Relaxed structures: amorphous Si65B20P15 oxide

A learned potential made each cell by melting and quenching, and DFT then relaxed it at 0 K.

A cell of the glass, with its volume free (B7O67P5Si22), relaxed in r2SCAN+rVV10:
101
Lattice="11.3001 0 0 0 11.3001 0 0 0 11.3001" pbc="T T T"
Si 5.318 6.595 0.002
O 9.007 1.844 0.239
Si 4.224 0.252 0.364
B 0.128 9.075 0.437
O 0.808 10.273 0.463
O 4.969 1.651 0.698
Si 6.404 9.354 0.697
O 5.475 5.193 0.783
O 5.661 7.924 0.815
O 5.216 10.415 0.942
O 0.244 6.111 1.053
O 10.33 8.739 1.15
O 2.853 0.103 1.212
O 0.713 1.255 1.27
O 0.092 3.789 1.299
P 1.369 11.175 1.606
Si 8.866 1.191 1.718
O 7.651 9.244 1.709
O 9.496 11.012 1.653
B 6.244 4.729 1.797
B 0.234 5.023 1.864
O 7.288 1.222 2.043
Si 5.832 1.906 2.048
Si 9.218 9.488 2.103
Si 0.085 2.426 2.193
O 6.056 3.477 2.281
O 7.164 5.542 2.423
O 9.863 2.099 2.642
O 1.16 10.673 2.957
O 4.946 1.261 3.246
O 0.398 5.189 3.217
O 1.069 2.664 3.452
O 9.445 8.756 3.521
Si 6.841 5.792 3.999
O 5.207 5.866 4.006
O 8.66 11.221 4.014
O 2.764 4.572 4.099
Si 1.2 4.114 4.164
O 7.644 7.08 4.5
B 4.801 1.52 4.573
Si 3.775 5.666 4.728
O 3.088 7.14 4.745
O 7.267 4.55 4.929
Si 8.859 8.095 4.86
O 8.212 2.163 5
P 8.859 0.776 5.173
O 5.554 2.501 5.153
O 3.907 0.821 5.308
Si 6.979 3.101 5.54
O 10.36 1.141 5.55
O 0.505 3.995 5.597
O 10.078 7.293 5.595
O 3.126 9.639 5.722
O 1.403 0.391 5.823
O 8.187 9.133 5.891
Si 2.833 8.094 6.033
Si 2.929 11.183 6.133
O 4.017 5.141 6.242
P 0.006 0.208 6.487
O 8.246 0.176 6.49
O 1.292 7.906 6.466
O 10.76 10.145 6.481
Si 11.185 7.227 6.755
B 8.192 10.112 6.807
O 7.103 3.127 7.126
Si 11.246 4.134 7.12
O 3.841 7.566 7.213
O 9.646 3.82 7.307
O 0.096 5.743 7.35
Si 4.382 6.053 7.513
O 6.01 6.016 7.636
O 3.183 11.265 7.742
O 0.046 0.888 7.838
O 0.798 3.205 8.094
Si 8.327 3.353 8.138
O 10.559 8.001 8.099
O 7.913 9.819 8.107
O 8.413 6.819 8.389
O 4.28 2.132 8.522
B 0.645 1.943 8.789
O 3.639 5.492 8.821
Si 7.079 5.919 8.827
P 3.354 1.066 8.879
O 8.552 2.018 8.972
O 7.761 4.508 9.144
P 9.617 7.407 9.128
O 1.929 1.438 9.31
Si 8.31 9.934 9.646
O 11.028 1.981 9.887
B 3.015 6.01 9.916
O 10.318 6.348 9.996
O 9.138 8.53 10.028
O 9.349 11.091 9.977
O 3.88 0.148 10.081
Si 9.557 1.415 10.086
O 1.658 5.881 10.053
O 6.411 6.592 10.105
O 6.986 9.798 10.536
Si 0.457 6.585 10.85
O 0.672 8.179 10.847
O 3.756 6.662 10.863

A cell of the glass, with its volume free (B7O67P5Si22), relaxed in r2SCAN+rVV10:
101
Lattice="11.1875 0 0 0 11.1875 0 0 0 11.1875" pbc="T T T"
P 8.964 0.981 0.04
Si 10.021 3.699 0.015
O 2.129 5.846 0.173
O 0.637 10.922 0.437
O 2.701 1.385 0.529
Si 4.19 2.001 0.46
O 0.299 4.016 0.579
Si 2.243 11.025 0.757
O 8.825 4.12 0.894
O 7.543 6.159 1.012
O 1.498 8.403 1.111
Si 1.012 5.334 1.171
O 10.246 8.901 1.246
O 6.919 9.128 1.17
O 11.011 6.517 1.252
O 8.757 0.819 1.534
P 0.232 7.961 1.693
O 4.863 1.889 1.932
O 6.84 3.604 2.055
Si 7.789 4.95 2.095
O 4.741 9.995 2.323
O 2.518 10.728 2.336
O 5.176 7.448 2.428
Si 5.923 8.903 2.401
O 4.348 5.1 2.481
O 1.548 5.123 2.647
Si 5.944 2.595 2.9
B 3.65 10.379 3.038
Si 8.603 1.23 3.139
P 5.216 6.07 3.143
O 9.063 5.05 3.178
O 9.584 2.49 3.336
O 6.718 5.713 3.299
O 0.174 7.929 3.27
O 7.04 1.469 3.426
O 2.705 8.213 3.722
O 6.728 9.02 3.816
O 9.204 0.014 3.999
Si 9.689 3.911 4.113
O 5.21 3.184 4.212
Si 1.428 4.934 4.234
P 1.424 7.887 4.311
O 3.838 10.591 4.399
O 0.027 4.2 4.55
O 4.732 6.331 4.653
O 2.661 4.131 4.837
O 1.308 6.449 4.918
B 7.376 8.43 4.854
O 3.292 1.607 5.002
B 4.125 0.517 5.106
Si 3.881 3.111 5.133
O 8.595 8.931 5.24
O 0.916 8.893 5.363
Si 9.007 10.475 5.433
O 8.826 3.717 5.465
O 6.918 7.398 5.61
O 5.247 0.64 5.905
Si 5.475 6.82 6.018
O 10.421 10.313 6.239
O 7.905 0.147 6.258
B 11.162 9.174 6.344
O 4.394 3.388 6.637
B 8.255 3.99 6.632
Si 6.398 0.047 6.867
O 4.576 7.87 6.884
O 7.102 3.41 7.011
O 5.747 5.595 7.028
O 6.094 9.654 7.028
Si 5.645 4.031 7.398
O 11.093 8.308 7.38
O 8.943 4.903 7.483
B 4.97 9.03 7.507
O 6.368 0.825 8.289
O 4.29 9.602 8.546
Si 11.011 7.662 8.833
P 9.028 5.382 8.932
O 9.601 6.798 8.912
O 5.452 3.776 8.969
O 0.893 6.487 9.084
O 3.3 5.229 9.209
O 7.68 5.437 9.6
O 9.943 4.395 9.677
O 2.91 7.819 9.737
Si 2.333 6.357 9.845
Si 6.375 0.521 9.876
O 10.999 8.862 9.909
Si 4.548 4.574 10.043
Si 3.833 9.094 10.039
O 6.736 10.22 10.203
O 7.141 7.89 10.274
O 7.701 1.394 10.493
O 5.1 1.163 10.594
O 5.407 5.779 10.682
O 2.947 10.234 10.736
O 9.477 10.823 10.698
Si 6.891 6.404 10.764
O 10.015 2.061 10.92
O 5.044 8.705 10.971
B 6.465 9.009 10.963
O 4.06 3.522 11.147
Si 10.737 9.849 11.155

A cell of the glass, with its volume free (B7O67P5Si22), relaxed in r2SCAN+rVV10:
101
Lattice="11.3226 0 0 0 11.3226 0 0 0 11.3226" pbc="T T T"
Si 9.544 9.673 0.022
O 9.018 2.025 0.108
O 6.507 1.406 0.254
Si 11.068 5.094 0.366
O 10.875 10.482 0.394
O 4.644 8.073 0.535
Si 8.008 0.876 0.629
B 0.885 10.58 0.698
O 10.357 6.433 0.849
O 9.191 8.486 1.041
B 0.335 2.633 1.116
B 9.369 7.181 1.418
O 0.14 3.941 1.472
O 1.321 10.075 1.87
O 0.566 1.637 2.043
O 8.104 0.815 2.231
Si 4.716 8.131 2.153
O 8.538 6.623 2.316
O 5.965 7.178 2.522
O 5.188 9.629 2.604
O 3.25 7.744 2.682
O 5.606 0.887 3.011
O 6.934 3.14 2.97
Si 7.071 1.522 3.231
Si 7.297 6.816 3.311
O 3.209 11.249 3.25
O 4.764 4.437 3.394
Si 1.843 10.389 3.363
Si 4.765 10.917 3.463
P 0.223 1.567 3.595
P 6.111 4.164 3.859
O 0.781 0.17 4.012
O 10.159 1.788 3.964
O 7.076 5.369 4.011
O 11.061 5.978 3.961
B 2.857 7.89 4.065
O 1.18 2.697 4.153
O 1.992 9.07 4.258
O 7.656 7.872 4.488
O 2.155 6.641 4.583
O 7.508 1.334 4.77
O 4.112 7.928 4.813
P 0.847 5.975 4.891
O 5.052 10.697 5.06
O 6.193 3.57 5.316
B 1.156 3.243 5.413
O 1.205 4.603 5.593
Si 6.897 2.25 5.945
Si 7.327 8.24 6.013
B 4.474 8.083 6.075
O 9.014 5.005 6.348
O 0.355 6.775 6.305
O 7.767 9.774 6.325
Si 4.748 0.173 6.426
O 3.189 0.662 6.404
O 5.813 7.966 6.441
O 1.166 2.42 6.508
O 5.717 1.432 6.67
O 8.028 2.622 7.023
B 8.838 10.267 6.999
O 8.234 7.33 7.057
O 3.591 8.391 7.099
O 9.929 9.45 7.224
Si 2.431 1.786 7.288
P 8.753 5.926 7.428
O 8.884 0.19 7.524
O 3.466 3.015 7.487
O 4.991 10.548 7.703
P 0.256 6.703 7.81
Si 8.545 1.614 8.166
O 10.152 6.249 8.242
Si 4.105 9.349 8.313
O 5.313 4.619 8.445
O 1.323 5.802 8.424
O 0.445 8.091 8.424
O 7.858 5.501 8.624
Si 10.726 9.378 8.614
O 2.053 1.189 8.749
Si 4.151 3.538 8.829
O 9.838 2.227 8.941
O 0.305 10.651 8.905
O 2.817 9.961 9.056
O 7.314 1.431 9.19
O 5.055 8.56 9.343
Si 6.507 5.089 9.45
Si 1.758 11.094 9.477
O 4.83 2.336 9.687
O 2.982 4.213 9.729
O 9.73 9.058 9.839
Si 2.214 5.611 9.851
O 3.293 6.779 9.997
Si 6.36 2.246 10.208
O 6.892 3.795 10.347
O 5.949 6.309 10.339
Si 4.743 7.411 10.424
Si 10.111 2.699 10.46
O 10.121 4.327 10.588
O 1.127 5.601 11.007
O 0.22 2.24 11.113
O 1.747 11.119 11.092
O 8.337 10.751 11.32

A cell of the glass, with its volume free (B7O67P5Si22), relaxed in r2SCAN+rVV10:
101
Lattice="11.5477 0 0 0 11.5477 0 0 0 11.5477" pbc="T T T"
Si 2.057 1.369 0.012
Si 5.031 5.407 0.015
Si 0.225 3.869 0.325
O 1.316 5.063 0.296
O 6.24 6.428 0.419
P 1.503 9.963 0.444
O 3.676 6.131 0.587
O 5.165 8.836 0.579
O 5.093 3.936 0.698
O 1.482 11.52 0.667
O 3.296 1.928 0.86
O 9.38 5.565 1.184
Si 8.065 10.081 1.179
Si 6.219 7.79 1.292
O 7.67 8.509 1.318
Si 2.428 5.506 1.404
Si 4.063 3.118 1.648
O 1.845 9.188 1.617
O 9.583 10.312 1.735
O 11.166 3.784 1.828
O 7.056 11.028 2.033
O 2.935 4.157 2.171
O 11.421 0.802 2.47
Si 10.234 4.952 2.459
O 1.854 6.469 2.548
O 5.746 7.497 2.794
Si 10.169 11.336 2.843
O 4.848 2.483 2.891
O 11.109 6.116 3.112
O 8.937 0.682 3.375
O 6.87 3.601 3.384
B 0.801 6.617 3.403
Si 7.432 0.086 3.5
B 6.078 2.47 3.467
O 9.266 4.215 3.53
O 4.313 9.94 3.728
O 2.203 11.393 3.727
Si 0.639 0.307 3.847
O 7.599 5.94 3.756
O 6.501 1.284 3.992
O 11.062 10.66 4.074
P 7.889 4.46 4.235
Si 6.32 6.882 4.163
O 7.528 10.378 4.496
P 3.225 10.485 4.517
O 0.989 7.251 4.596
O 5.335 5.785 4.795
O 0.589 1.478 4.949
O 2.691 2.491 5.183
O 2.243 9.496 5.238
O 6.542 8.055 5.258
O 9.478 7.089 5.381
B 3.675 3.322 5.617
Si 2.034 7.921 5.606
B 1.684 1.754 5.713
O 7.84 4.189 5.662
O 3.471 7.238 5.675
Si 7.155 9.459 5.749
O 3.758 11.381 5.697
O 4.983 2.904 5.822
O 3.285 4.606 5.835
Si 4.266 5.885 5.989
P 9.527 7.906 6.576
O 8.516 9.103 6.608
O 6.308 10.372 6.78
O 1.838 1.121 6.921
O 10.884 8.631 6.859
O 1.516 7.826 7.143
Si 3.277 0.39 7.155
O 6.738 1.162 7.167
Si 5.579 2.289 7.231
O 4.922 5.886 7.45
B 6.851 11.391 7.557
B 0.364 8.223 7.705
O 4.303 1.442 7.795
O 9.296 7.126 7.92
O 5.944 3.533 8.192
O 3.068 10.693 8.165
Si 5.768 5.095 8.582
O 7.156 5.896 8.735
O 7.56 11.065 8.666
O 0.231 8.306 9.057
Si 8.261 6.951 9.164
O 0.665 10.878 9.193
O 7.657 8.419 9.526
O 9.763 9.957 9.48
Si 2.262 10.963 9.522
Si 8.161 9.975 9.676
Si 11.292 9.681 9.772
O 4.955 5.231 9.97
O 2.563 0.899 10.094
O 5.1 10.469 10.205
O 9.154 6.358 10.41
O 2.47 9.833 10.728
O 10.528 4.323 10.895
O 7.983 4.186 11.071
B 5.11 9.678 11.138
O 7.909 10.483 11.184
P 9.154 5.028 11.262
O 0.873 2.463 11.432
O 0.089 9.594 11.379

A cell of the glass, with its volume free (B6O68P6Si22), relaxed in r2SCAN+rVV10:
102
Lattice="11.4092 0 0 0 11.4092 0 0 0 11.4092" pbc="T T T"
Si 3.92 8.098 0.038
O 1.55 4.1 0.211
B 2.284 0.46 0.354
O 4.945 4.524 0.49
O 1.83 10.62 0.603
O 5.84 0.158 0.694
O 1.524 1.54 0.664
B 0.578 10.139 0.795
O 9.518 8.439 0.922
O 8.536 0.351 0.984
O 9.05 2.892 1.294
Si 1.682 2.976 1.375
O 3.57 8.309 1.614
Si 7.039 0.153 1.716
P 8.929 1.518 2.029
O 3.158 3.221 1.987
Si 4.254 4.402 1.956
O 0.272 9.497 1.961
O 3.723 5.856 2.324
Si 10.27 8.786 2.347
O 0.452 3.192 2.396
O 7.425 1.514 2.623
O 1.45 6.939 2.584
Si 3.035 7.242 2.696
O 6.899 10.303 2.699
O 10.04 1.214 2.91
O 5.382 4.078 3.071
O 9.415 9.833 3.224
O 10.481 7.484 3.287
O 1.797 0.744 3.5
Si 0.381 6.658 3.765
Si 7.937 9.735 3.815
Si 11.321 3.537 3.87
O 0.038 5.128 3.99
O 7.618 8.168 4.065
O 3.324 7.765 4.212
O 5.683 6.496 4.346
O 9.777 3.385 4.379
O 7.47 4.614 4.424
Si 5.895 4.882 4.351
O 2.745 4.528 4.648
P 1.609 1.298 4.826
O 0.764 2.621 4.936
O 0.985 7.153 5.192
Si 6.622 7.518 5.157
O 7.756 10.522 5.225
Si 8.7 4.1 5.31
O 2.987 1.658 5.537
Si 2.522 7.481 5.591
O 5.044 4.464 5.715
O 0.886 0.367 5.876
P 3.496 4.744 5.885
O 5.95 8.767 5.968
O 7.99 2.981 6.286
O 9.313 5.301 6.255
O 7.428 6.709 6.295
O 3.277 6.211 6.416
O 2.471 8.802 6.507
Si 6.955 9.94 6.507
B 8.636 6.355 6.803
Si 3.224 2.126 7.086
O 3.176 3.773 7.095
O 6.136 11.137 7.189
Si 0.95 0.318 7.52
O 8.083 9.347 7.537
B 1.694 9.004 7.617
O 4.66 1.606 7.67
P 8.11 2.848 7.828
O 2.069 1.424 7.95
O 9.145 7.1 7.872
O 9.649 3.134 8.044
O 1.122 10.2 7.953
O 3.787 10.635 7.991
P 4.946 0.103 8.106
O 11.019 0.863 8.252
O 7.646 1.605 8.415
O 7.372 4.147 8.351
O 1.366 7.908 8.358
P 8.281 8.228 8.626
Si 10.635 2.228 9.003
O 0.502 3.167 9.324
O 7.064 7.745 9.254
O 5.52 0.162 9.552
O 1.157 5.665 9.629
O 9.295 8.907 9.605
B 7.063 4.446 9.685
Si 1.273 7.262 9.821
O 5.971 5.191 9.908
O 9.8 2.063 10.385
Si 0.558 4.391 10.396
O 11.325 7.627 10.616
O 7.883 4.01 10.687
O 2.554 7.75 10.659
Si 10.255 8.785 10.915
O 10.442 4.53 11.011
B 5.268 5.542 11.039
O 4.576 9.499 10.956
Si 4.807 11.09 10.955
O 11.092 10.164 11.141
O 3.503 0.602 11.158
Si 9.288 3.395 11.169
O 4.913 6.845 11.224

A cell of the glass, with its volume free (B7O67P5Si22), relaxed in r2SCAN+rVV10:
101
Lattice="11.3031 0 0 0 11.3031 0 0 0 11.3031" pbc="T T T"
O 10.785 1.648 0.246
O 2.495 4.485 0.255
O 1.536 11.181 0.277
P 3.796 5.347 0.437
O 6.29 9.786 0.488
Si 1.363 9.631 0.711
O 5.768 0.787 0.918
O 3.177 6.714 0.947
O 4.82 4.787 1.291
B 6.38 10.9 1.301
O 9.687 3.586 1.445
O 11.19 9.431 1.366
P 10.579 2.283 1.626
O 2.437 9.009 1.806
O 0.716 2.856 1.943
B 9.723 4.8 2.08
Si 2.834 7.522 2.294
O 8.646 5.539 2.359
O 10.993 5.298 2.465
O 7.044 10.895 2.484
B 10.949 10.016 2.567
O 10.037 1.444 2.691
O 1.535 6.764 3.046
O 0.629 10.857 3.038
B 1.338 2.96 3.152
O 6.61 7.009 3.242
O 9.843 9.664 3.237
O 3.986 7.361 3.366
O 1.76 4.273 3.475
P 0.811 5.497 3.477
Si 7.983 6.268 3.664
O 5.455 9.385 3.8
O 1.487 1.952 4.011
Si 5.401 7.794 4.002
Si 6.626 10.479 3.993
Si 0.957 0.448 4.328
O 8.982 7.391 4.288
Si 9.216 8.975 4.535
O 7.793 5.077 4.736
O 7.837 9.771 4.807
O 6.046 0.398 4.852
O 0.223 5.624 4.863
O 2.258 11.007 5.001
O 11.066 0.385 5.413
O 6.857 2.736 5.602
O 5.527 7.437 5.568
O 10.251 9.164 5.771
Si 6.98 4.307 5.902
O 5.484 4.877 6.011
Si 6.02 1.441 6.075
O 2.973 8.814 6.07
P 2.476 10.161 6.313
O 3.338 6.141 6.443
O 4.498 1.826 6.508
Si 0.33 5.22 6.513
Si 4.94 6.29 6.537
Si 10.869 10.48 6.491
O 0.948 3.774 6.697
B 3.382 1.196 6.972
O 10.116 5.383 7.016
O 1.084 10.182 7.051
O 3.453 11.078 7.117
O 2.228 1.805 7.229
O 1.15 6.444 7.161
O 7.668 4.593 7.333
B 2.469 6.691 7.336
O 6.751 0.823 7.377
O 9.873 10.968 7.63
Si 1.238 2.762 8.142
Si 8.906 5.274 8.081
O 5.369 6.628 8.078
O 10.869 2.914 8.485
O 2.917 7.316 8.495
O 8.572 6.788 8.602
O 11.03 8.067 8.66
Si 6.748 0.433 8.919
O 2.066 3.954 8.962
O 6.203 10.214 9.114
Si 9.445 10.771 9.175
Si 4.32 7.012 9.251
Si 9.524 7.858 9.339
O 9.29 4.41 9.398
O 8.808 9.294 9.414
O 8.255 0.522 9.506
O 1.3 1.555 9.477
B 10.469 3.719 9.497
O 5.741 1.394 9.799
O 1.235 6.196 10.105
Si 0.433 7.566 10.07
O 10.762 10.961 10.056
O 4.77 8.269 10.161
Si 1.468 4.62 10.291
O 4.22 5.736 10.275
Si 5.393 9.71 10.416
Si 0.546 0.741 10.597
O 11.3 4.016 10.575
O 1.4 8.677 10.717
O 4.25 10.882 10.669
O 10.222 7.354 10.756
P 4.773 1.047 11.01
O 3.75 2.029 11.267
